Relaxed surfaces of Zr3SiO8 (I-42m)

Miller indices refer to the conventional cell with roughly a = 4.9 Å, c = 10.3 Å. A slab's termination, or an adsorbate's site, needn't be the most stable one. Unless it was free, the lattice is the bulk crystal's, which may come from another functional.

A (001) slab (16 O, 2 Si and 6 Zr atoms), relaxed in LDA with the first 8 atoms held:
24
Lattice="4.9159 0 0 0 4.9159 0 0 0 24.528" pbc="T T F"
Zr 2.458 0 10.955
Zr 0 2.458 10.955
O 3.977 0.938 11.883
O 0.938 3.977 11.883
O 1.464 1.464 12.645
O 3.452 3.452 12.645
Zr 0 0 13.527
Si 2.458 2.458 13.527
O 1.075 1.075 7.59
O 3.841 3.841 7.59
Si 0 0 8.265
Zr 2.458 2.458 8.418
O 3.899 1.017 9.15
O 1.017 3.899 9.15
O 1.543 1.543 10.077
O 3.373 3.373 10.077
O 3.458 1.457 14.383
O 1.457 3.458 14.383
O 0.948 0.948 15.208
O 3.968 3.968 15.208
Zr 2.458 0 16.088
Zr 0 2.458 16.088
O 3.583 1.333 17.042
O 1.333 3.583 17.042

A (100) slab (40 O, 5 Si and 15 Zr atoms), relaxed in LDA:
60
Lattice="4.9159 0 0 0 10.2898 0 0 0 26.8196" pbc="T T F"
O 3.675 1.158 7.43
O 1.241 9.132 7.43
O 3.968 4.092 7.735
O 0.948 6.198 7.735
Zr 0 0 8.448
Zr 2.813 2.563 8.47
Zr 2.103 7.727 8.47
Si 0 5.145 8.551
O 0.985 1.708 9.14
O 3.931 8.581 9.14
O 1.046 4.283 9.528
O 3.87 6.007 9.528
O 3.494 0.891 9.979
O 1.421 9.399 9.979
O 3.42 3.409 10.147
O 1.496 6.881 10.147
Si 2.458 0 10.916
Zr 0.11 2.521 10.911
Zr 4.806 7.768 10.911
Zr 2.458 5.145 10.976
O 1.451 0.899 11.866
O 1.511 3.503 11.915
O 3.405 6.787 11.915
O 3.465 9.39 11.866
O 3.913 4.264 12.43
O 1.003 6.026 12.43
O 3.987 1.633 12.473
O 0.929 8.657 12.473
Zr 0 0 13.41
Zr 2.458 2.586 13.41
Si 0 5.145 13.41
Zr 2.458 7.704 13.41
O 0.929 1.633 14.347
O 3.987 8.657 14.347
O 1.003 4.264 14.39
O 3.913 6.026 14.39
O 3.405 3.503 14.905
O 1.511 6.787 14.905
O 3.465 0.899 14.954
O 1.451 9.39 14.954
Zr 2.458 5.145 15.844
Si 2.458 0 15.903
Zr 4.806 2.521 15.909
Zr 0.11 7.768 15.909
O 1.496 3.409 16.672
O 3.42 6.881 16.672
O 1.421 0.891 16.841
O 3.494 9.399 16.841
O 3.87 4.283 17.292
O 1.046 6.007 17.292
O 3.931 1.708 17.68
O 0.985 8.581 17.68
Zr 2.103 2.563 18.35
Si 0 5.145 18.268
Zr 2.813 7.727 18.35
Zr 0 0 18.371
O 0.948 4.092 19.084
O 3.968 6.198 19.084
O 1.241 1.158 19.39
O 3.675 9.132 19.39

A (103) slab (32 O, 4 Si and 12 Zr atoms), relaxed in LDA with the first 18 atoms held:
48
Lattice="4.9159 0 0 -2.4579 8.9913 0 0 0 25.9277" pbc="T T F"
O 3.396 5.131 10.947
O -0.938 8.209 11.063
Zr 0 6.432 11.171
O 3.922 2.634 11.76
Zr 2.458 0.928 11.874
O 1.464 8.214 11.988
Zr 2.458 4.416 12.577
O 1.52 2.639 12.685
O 0.938 5.717 12.802
O -1.464 6.584 13.126
Si 2.458 7.904 13.281
O 0.994 0.232 13.435
O 3.396 1.099 13.759
O -0.938 4.178 13.876
Zr 0 2.4 13.984
O 1.464 7.593 14.573
Zr 0 5.888 14.687
O 1.464 4.182 14.801
O 1.371 5.756 7.51
O 0.879 8.453 7.94
O 1.778 3.229 7.974
O 0.868 0.377 8.101
Si 0.555 6.911 8.238
Zr 2.422 1.48 8.456
O -0.923 6.509 8.821
Zr 2.473 4.796 8.963
O 3.916 3.2 9.169
O 1.447 6.766 9.732
Zr 2.513 8.6 9.656
O 3.453 0.821 10.07
O 1.057 1.685 10.28
Si -0.021 2.964 10.445
O 1.005 4.284 10.545
Zr 2.488 0.3 15.423
O 0.985 1.671 15.547
O -0.967 7.519 15.53
O 3.445 2.458 15.915
Si 2.416 3.748 16.074
O 3.535 4.979 16.276
O 0.972 6.112 16.73
O 3.765 0.054 16.926
Zr 2.613 7.424 17.023
O 1.396 3.526 17.319
Zr 0.042 1.747 17.37
O 1.195 0.165 17.626
Zr -0.211 4.98 17.969
O -1.476 6.391 18.507
O -0.728 3.181 18.561

A (112) slab (32 O, 4 Si and 12 Zr atoms), relaxed in LDA with the first 20 atoms held:
48
Lattice="6.2091 0 0 0 6.9521 0 0 0 25.7828" pbc="T T F"
O 4.422 0 11.121
Zr 2.317 0 11.301
Zr 5.422 1.738 11.301
Si 2.317 3.476 11.301
Zr 5.422 5.214 11.301
O 3.048 2.07 11.795
O 3.048 4.882 11.795
O 0.799 3.476 11.971
O 0.427 0 12.522
O 2.936 0 13.321
O 5.218 2.149 13.261
O 5.218 4.803 13.261
O 2.476 3.476 14.002
Si 0.371 0 14.181
Zr 3.476 1.738 14.181
Zr 0.371 3.476 14.181
Zr 3.476 5.214 14.181
O 1.102 1.406 14.675
O 1.102 5.546 14.675
O 5.062 0 14.852
O 2.942 2.137 7.531
O 2.942 4.815 7.531
O 0.705 0 7.593
O 0.096 3.476 7.899
Zr 1.221 1.739 8.354
Zr 4.131 3.476 8.378
Zr 1.221 5.213 8.354
O 5.013 1.415 9.024
O 5.013 5.537 9.024
O 2.736 0 9.218
Si 4.323 0 9.155
O 2.312 3.476 9.66
O 0.95 1.329 10.387
O 4.881 3.476 10.439
O 0.95 5.624 10.387
O 4.681 3.476 15.406
O 3.242 1.333 16.091
O 3.242 5.619 16.091
O 1.01 3.476 16.216
O 0.502 0 17.065
Zr 4.546 0 17.08
Zr 1.572 1.712 17.052
Si 4.595 3.476 17.097
Zr 1.572 5.241 17.052
O 5.371 2.063 17.531
O 5.371 4.889 17.531
O 3.024 3.476 17.687
O 2.825 0 18.139

A (110) slab (48 O, 6 Si and 18 Zr atoms), relaxed in LDA:
72
Lattice="6.9521 0 0 0 10.2898 0 0 0 25.4281" pbc="T T F"
O 2.104 1.48 7.627
O 4.848 1.48 7.627
O 1.374 9.088 7.663
O 5.578 9.088 7.663
Zr 3.476 0.179 7.919
Si 0 9.637 8.351
O 0 3.373 8.653
O 3.476 6.215 8.679
Zr 1.858 7.459 8.991
Zr 5.094 7.459 8.991
O 3.476 8.698 9.049
O 0 0.763 9.138
Zr 1.666 2.542 9.241
Zr 5.286 2.542 9.241
O 3.476 3.576 9.296
O 0 6.213 9.287
O 0 8.667 9.715
O 3.476 0.941 9.833
O 1.416 4.417 10.669
O 5.536 4.417 10.669
Zr 3.476 5.131 10.719
Si 0 5.268 10.675
O 2.165 6.896 10.817
O 4.787 6.896 10.817
O 1.31 1.742 11.096
O 5.642 1.742 11.096
Zr 0 0.09 11.253
Si 3.476 0.094 11.255
O 2.065 9.544 11.31
O 4.887 9.544 11.31
O 3.476 3.514 12.075
O 0 6.103 12.14
O 0 8.705 12.475
O 3.476 1.003 12.625
Zr 1.784 7.779 12.6
Zr 5.168 7.779 12.6
Zr 1.784 2.634 12.828
Zr 5.168 2.634 12.828
O 3.476 6.148 12.803
O 0 3.56 12.953
O 0 0.958 13.288
O 3.476 8.659 13.353
O 2.065 4.399 14.118
O 4.887 4.399 14.118
Zr 0 5.234 14.175
Si 3.476 5.239 14.173
O 1.31 6.887 14.332
O 5.642 6.887 14.332
O 2.165 1.751 14.612
O 4.787 1.751 14.612
Zr 3.476 10.276 14.709
Si 0 0.123 14.753
O 1.416 9.562 14.759
O 5.536 9.562 14.759
O 3.476 6.086 15.595
O 0 3.522 15.713
O 0 1.068 16.141
O 3.476 8.721 16.133
Zr 1.666 7.687 16.188
Zr 5.286 7.687 16.188
O 0 5.908 16.29
Zr 1.858 2.314 16.437
Zr 5.094 2.314 16.437
O 3.476 3.553 16.38
O 3.476 1.07 16.749
O 0 8.518 16.775
Si 0 4.492 17.077
Zr 3.476 5.324 17.51
O 1.374 3.944 17.765
O 5.578 3.944 17.765
O 2.104 6.625 17.801
O 4.848 6.625 17.801
